Relaxed point defects in SrZrN2 (R-3m)

Each is one defect in a periodic cell, named by the atoms that it adds and removes. Nearby atoms may have rearranged, and its site needn't be the most stable one. Unless it was free, the lattice is the bulk crystal's, which may come from another functional.

One Sr vacancy (N32Sr15Zr16, charge -2), loosely relaxed in r2SCAN:
63
Lattice="6.7457 -3.8946 -5.9169 0 7.7893 -5.9169 6.7457 3.8946 5.9169" pbc="T T T"
N 6.747 1.923 -9.955
N 5.05 4.877 -9.956
N 8.445 4.874 -9.948
Zr 5.092 2.937 -8.891
Zr 8.405 2.934 -8.892
Zr 6.747 5.791 -8.895
N 6.752 3.9 -7.655
Sr 5.144 -1.118 -5.921
Sr 6.748 1.923 -5.909
Sr 5.04 4.881 -5.91
Sr 8.46 4.883 -5.908
N 3.416 -0.012 -4.185
N 10.081 -0.015 -4.185
N 1.702 2.956 -4.187
N 11.795 2.953 -4.188
N 5.033 8.73 -4.187
N 8.459 8.729 -4.192
N 6.748 -0.028 -4.143
N 5.061 2.923 -4.147
N 8.435 2.923 -4.147
N 6.749 5.838 -4.147
N 3.346 5.856 -4.147
N 10.156 5.856 -4.145
Zr 3.378 -1.949 -2.965
Zr 5.051 0.945 -2.962
Zr 8.444 0.937 -2.966
Zr 0.004 3.897 -2.961
Zr 3.346 3.894 -2.962
Zr 6.748 3.894 -2.96
Zr 10.15 3.89 -2.963
Zr 5.045 6.842 -2.962
Zr 8.449 6.843 -2.964
N 3.347 1.934 -1.783
N 6.747 1.945 -1.778
N 10.15 1.932 -1.783
N 5.06 4.865 -1.776
N 8.435 4.867 -1.778
N 6.749 7.812 -1.785
N 5.025 -0.942 -1.737
N 8.464 -0.942 -1.738
N 1.696 4.827 -1.737
N 11.797 4.834 -1.741
N 3.413 7.794 -1.742
N 10.082 7.794 -1.739
Sr 3.211 0.002 -0.005
Sr 6.746 -0.005 -0.006
Sr 10.286 -0.001 -0.007
Sr 1.608 2.776 -0.002
Sr 5.041 2.906 -0.016
Sr 8.458 2.907 -0.017
Sr 3.374 5.839 -0.004
Sr 10.122 5.84 -0.004
Sr 6.749 5.864 -0.014
Sr 5.147 8.905 -0.01
Sr 8.35 8.908 -0.007
N 6.75 3.888 1.732
Zr 3.379 1.952 2.954
Zr 6.754 1.986 2.967
Zr 5.099 4.859 2.968
Zr 8.402 4.854 2.963
N 5.048 2.911 4.023
N 8.453 2.911 4.023
N 6.749 5.86 4.03
